Relaxed structures from a DFT study of CH3NH adsorbed on Mo(110)

They can include metastable forms and reference structures, such as a clean host or a free molecule. Learned potentials proposed many of the starting structures, and made any amorphous part.

A slab (CH4Mo64N), relaxed in rev-vdW-DF2 with the first 32 atoms held:
70
Lattice="10.9074 0 0 -3.6358 10.2836 0 0 0 22.5" pbc="T T F"
Mo 0 0 6
Mo 2.727 0 6
Mo 5.454 0 6
Mo 8.181 0 6
Mo -0.909 2.571 6
Mo 1.818 2.571 6
Mo 4.545 2.571 6
Mo 7.272 2.571 6
Mo -1.818 5.142 6
Mo 0.909 5.142 6
Mo 3.636 5.142 6
Mo 6.363 5.142 6
Mo -2.727 7.713 6
Mo 0 7.713 6
Mo 2.727 7.713 6
Mo 5.454 7.713 6
Mo 0.909 1.285 8.226
Mo 3.636 1.285 8.226
Mo 6.363 1.285 8.226
Mo 9.089 1.285 8.226
Mo 0 3.856 8.226
Mo 2.727 3.856 8.226
Mo 5.454 3.856 8.226
Mo 8.181 3.856 8.226
Mo -0.909 6.427 8.226
Mo 1.818 6.427 8.226
Mo 4.545 6.427 8.226
Mo 7.272 6.427 8.226
Mo -1.818 8.998 8.226
Mo 0.909 8.998 8.226
Mo 3.636 8.998 8.226
Mo 6.363 8.998 8.226
Mo 8.178 7.715 10.449
Mo -3.635 10.282 10.448
Mo 2.726 0.004 10.46
Mo 1.811 2.578 10.462
Mo 4.543 2.573 10.463
Mo 7.257 2.571 10.457
Mo 9.988 2.583 10.477
Mo -1.809 5.13 10.477
Mo 0.921 5.141 10.455
Mo 3.637 5.138 10.463
Mo 6.369 5.133 10.464
Mo -0.001 7.713 10.468
Mo 2.728 7.712 10.464
Mo 5.454 7.708 10.459
Mo 1.815 10.28 10.465
Mo 4.545 10.282 10.467
Mo 9.077 1.227 12.555
Mo 0.9 1.276 12.595
Mo 3.641 1.285 12.595
Mo 6.345 1.296 12.607
Mo 5.491 3.849 12.603
Mo 2.689 3.865 12.601
Mo 1.844 6.418 12.601
Mo 4.539 6.426 12.599
Mo 7.264 6.439 12.591
Mo -0.9 6.475 12.564
Mo -1.832 9.018 12.594
Mo 0.922 9.002 12.603
Mo 3.623 8.995 12.601
Mo 6.373 8.978 12.601
Mo 0.004 3.814 12.687
Mo 8.168 3.904 12.694
N -1.347 3.894 14.378
H 9.609 2.989 14.86
H -1.356 5.954 14.944
C -1.349 4.947 15.411
H -0.452 4.878 16.049
H 8.654 4.893 16.04

A slab (CH4Mo64N), relaxed in rev-vdW-DF2 with the first 32 atoms held:
70
Lattice="10.9074 0 0 -3.6358 10.2836 0 0 0 22.5" pbc="T T F"
Mo 0 0 6
Mo 2.727 0 6
Mo 5.454 0 6
Mo 8.181 0 6
Mo -0.909 2.571 6
Mo 1.818 2.571 6
Mo 4.545 2.571 6
Mo 7.272 2.571 6
Mo -1.818 5.142 6
Mo 0.909 5.142 6
Mo 3.636 5.142 6
Mo 6.363 5.142 6
Mo -2.727 7.713 6
Mo 0 7.713 6
Mo 2.727 7.713 6
Mo 5.454 7.713 6
Mo 0.909 1.285 8.226
Mo 3.636 1.285 8.226
Mo 6.363 1.285 8.226
Mo 9.089 1.285 8.226
Mo 0 3.856 8.226
Mo 2.727 3.856 8.226
Mo 5.454 3.856 8.226
Mo 8.181 3.856 8.226
Mo -0.909 6.427 8.226
Mo 1.818 6.427 8.226
Mo 4.545 6.427 8.226
Mo 7.272 6.427 8.226
Mo -1.818 8.998 8.226
Mo 0.909 8.998 8.226
Mo 3.636 8.998 8.226
Mo 6.363 8.998 8.226
Mo -1.82 5.145 10.449
Mo -2.726 7.711 10.448
Mo 2.72 0.008 10.462
Mo 5.452 0.002 10.463
Mo 8.166 0 10.457
Mo 10.897 0.012 10.477
Mo -0.899 2.56 10.477
Mo 1.831 2.571 10.455
Mo 4.546 2.568 10.463
Mo 7.278 2.562 10.464
Mo 0.909 5.143 10.467
Mo 3.637 5.142 10.464
Mo 6.364 5.138 10.459
Mo -0.001 7.717 10.46
Mo 2.724 7.71 10.465
Mo 5.454 7.711 10.467
Mo 3.599 1.294 12.601
Mo 6.4 1.279 12.603
Mo 2.753 3.847 12.601
Mo 0.009 3.905 12.563
Mo 5.448 3.856 12.599
Mo 8.174 3.868 12.591
Mo -0.923 6.448 12.594
Mo 1.831 6.432 12.603
Mo 4.533 6.425 12.602
Mo 7.283 6.408 12.601
Mo 6.351 8.941 12.556
Mo -1.827 8.989 12.596
Mo 0.915 8.998 12.596
Mo 3.618 9.01 12.607
Mo 0.914 1.244 12.687
Mo 9.078 1.333 12.695
N -0.437 1.325 14.379
H 10.52 0.421 14.864
H -0.439 3.386 14.937
C -0.441 2.381 15.409
H 9.558 2.334 16.033
H 0.452 2.311 16.052

A slab (CH4Mo64N), relaxed in rev-vdW-DF2 with the first 32 atoms held:
70
Lattice="10.9074 0 0 -3.6358 10.2836 0 0 0 22.5" pbc="T T F"
Mo 0 0 6
Mo 2.727 0 6
Mo 5.454 0 6
Mo 8.181 0 6
Mo -0.909 2.571 6
Mo 1.818 2.571 6
Mo 4.545 2.571 6
Mo 7.272 2.571 6
Mo -1.818 5.142 6
Mo 0.909 5.142 6
Mo 3.636 5.142 6
Mo 6.363 5.142 6
Mo -2.727 7.713 6
Mo 0 7.713 6
Mo 2.727 7.713 6
Mo 5.454 7.713 6
Mo 0.909 1.285 8.226
Mo 3.636 1.285 8.226
Mo 6.363 1.285 8.226
Mo 9.089 1.285 8.226
Mo 0 3.856 8.226
Mo 2.727 3.856 8.226
Mo 5.454 3.856 8.226
Mo 8.181 3.856 8.226
Mo -0.909 6.427 8.226
Mo 1.818 6.427 8.226
Mo 4.545 6.427 8.226
Mo 7.272 6.427 8.226
Mo -1.818 8.998 8.226
Mo 0.909 8.998 8.226
Mo 3.636 8.998 8.226
Mo 6.363 8.998 8.226
Mo 5.452 7.715 10.449
Mo 4.546 10.282 10.448
Mo -0.001 0.004 10.46
Mo 1.816 2.573 10.463
Mo 4.531 2.571 10.457
Mo 7.261 2.583 10.477
Mo 9.991 2.579 10.462
Mo -1.805 5.141 10.455
Mo 0.91 5.138 10.463
Mo 3.642 5.133 10.463
Mo 6.372 5.131 10.477
Mo -2.727 7.713 10.468
Mo 0.001 7.712 10.464
Mo 2.728 7.708 10.459
Mo -0.912 10.281 10.465
Mo 1.818 10.282 10.467
Mo 6.351 1.227 12.555
Mo 0.914 1.285 12.595
Mo 3.618 1.296 12.608
Mo 9.081 1.276 12.595
Mo 2.764 3.849 12.603
Mo -0.037 3.865 12.601
Mo -0.883 6.418 12.601
Mo 1.812 6.426 12.599
Mo 4.538 6.439 12.591
Mo 7.28 6.475 12.564
Mo -1.805 9.002 12.603
Mo 0.897 8.995 12.602
Mo 3.647 8.978 12.601
Mo 6.349 9.018 12.594
Mo 8.185 3.814 12.687
Mo 5.442 3.903 12.694
N 6.835 3.892 14.378
H 6.885 2.986 14.86
H 6.822 5.951 14.94
C 6.826 4.946 15.41
H 5.917 4.892 16.033
H 7.718 4.879 16.054

A slab (CH4Mo64N), relaxed in rev-vdW-DF2 with the first 32 atoms held:
70
Lattice="10.9074 0 0 -3.6358 10.2836 0 0 0 22.5" pbc="T T F"
Mo 0 0 6
Mo 2.727 0 6
Mo 5.454 0 6
Mo 8.181 0 6
Mo -0.909 2.571 6
Mo 1.818 2.571 6
Mo 4.545 2.571 6
Mo 7.272 2.571 6
Mo -1.818 5.142 6
Mo 0.909 5.142 6
Mo 3.636 5.142 6
Mo 6.363 5.142 6
Mo -2.727 7.713 6
Mo 0 7.713 6
Mo 2.727 7.713 6
Mo 5.454 7.713 6
Mo 0.909 1.285 8.226
Mo 3.636 1.285 8.226
Mo 6.363 1.285 8.226
Mo 9.089 1.285 8.226
Mo 0 3.856 8.226
Mo 2.727 3.856 8.226
Mo 5.454 3.856 8.226
Mo 8.181 3.856 8.226
Mo -0.909 6.427 8.226
Mo 1.818 6.427 8.226
Mo 4.545 6.427 8.226
Mo 7.272 6.427 8.226
Mo -1.818 8.998 8.226
Mo 0.909 8.998 8.226
Mo 3.636 8.998 8.226
Mo 6.363 8.998 8.226
Mo 7.25 2.562 10.436
Mo 0.001 7.73 10.444
Mo 0.002 0.004 10.46
Mo 2.728 0.001 10.461
Mo 8.18 0.002 10.464
Mo 1.821 2.568 10.454
Mo 4.542 2.568 10.459
Mo 9.982 2.577 10.477
Mo -1.819 5.144 10.483
Mo 3.635 5.14 10.459
Mo 6.366 5.132 10.467
Mo 0.903 5.153 10.472
Mo -2.717 7.714 10.468
Mo 2.728 7.714 10.463
Mo 5.454 7.714 10.455
Mo 1.817 10.281 10.466
Mo 0.903 1.29 12.611
Mo 3.633 1.284 12.588
Mo 6.374 1.308 12.598
Mo 9.092 1.289 12.591
Mo 0.096 3.818 12.595
Mo 2.736 3.863 12.608
Mo 5.491 3.859 12.605
Mo 1.825 6.432 12.594
Mo 4.538 6.433 12.607
Mo 7.191 6.487 12.593
Mo -1.811 8.961 12.598
Mo 0.891 8.979 12.601
Mo 3.634 9.005 12.599
Mo 6.36 9.005 12.608
Mo 8.165 3.904 12.679
Mo -0.931 6.39 12.668
N -1.378 4.747 14.172
H -0.687 4.018 14.528
H 8.333 6.123 15.268
C -1.811 5.357 15.465
H -0.957 5.834 15.973
H 8.661 4.586 16.121

A slab (CH4Mo64N), relaxed in rev-vdW-DF2 with the first 32 atoms held:
70
Lattice="10.9074 0 0 -3.6358 10.2836 0 0 0 22.5" pbc="T T F"
Mo 0 0 6
Mo 2.727 0 6
Mo 5.454 0 6
Mo 8.181 0 6
Mo -0.909 2.571 6
Mo 1.818 2.571 6
Mo 4.545 2.571 6
Mo 7.272 2.571 6
Mo -1.818 5.142 6
Mo 0.909 5.142 6
Mo 3.636 5.142 6
Mo 6.363 5.142 6
Mo -2.727 7.713 6
Mo 0 7.713 6
Mo 2.727 7.713 6
Mo 5.454 7.713 6
Mo 0.909 1.285 8.226
Mo 3.636 1.285 8.226
Mo 6.363 1.285 8.226
Mo 9.089 1.285 8.226
Mo 0 3.856 8.226
Mo 2.727 3.856 8.226
Mo 5.454 3.856 8.226
Mo 8.181 3.856 8.226
Mo -0.909 6.427 8.226
Mo 1.818 6.427 8.226
Mo 4.545 6.427 8.226
Mo 7.272 6.427 8.226
Mo -1.818 8.998 8.226
Mo 0.909 8.998 8.226
Mo 3.636 8.998 8.226
Mo 6.363 8.998 8.226
Mo 9.087 5.145 10.449
Mo -2.726 7.711 10.448
Mo 2.72 0.007 10.462
Mo 5.452 0.002 10.463
Mo 8.166 0 10.457
Mo 10.897 0.012 10.477
Mo -0.9 2.56 10.477
Mo 1.831 2.57 10.455
Mo 4.546 2.567 10.463
Mo 7.278 2.562 10.464
Mo 0.908 5.142 10.468
Mo 3.637 5.141 10.464
Mo 6.363 5.137 10.459
Mo -0.001 7.717 10.46
Mo 2.724 7.71 10.465
Mo 5.454 7.711 10.467
Mo 3.598 1.294 12.601
Mo 6.4 1.278 12.603
Mo 2.753 3.847 12.601
Mo 0.009 3.904 12.564
Mo 5.448 3.855 12.599
Mo 8.173 3.868 12.591
Mo -0.923 6.448 12.594
Mo 1.831 6.432 12.603
Mo 4.533 6.424 12.601
Mo 7.283 6.407 12.601
Mo 6.351 8.94 12.555
Mo -1.827 8.988 12.595
Mo 0.914 8.998 12.596
Mo 3.618 9.009 12.607
Mo 0.913 1.243 12.687
Mo 9.078 1.333 12.694
N -0.438 1.321 14.378
H 10.52 0.416 14.861
H -0.449 3.38 14.943
C -0.441 2.374 15.412
H 0.456 2.307 16.048
H 9.563 2.319 16.042
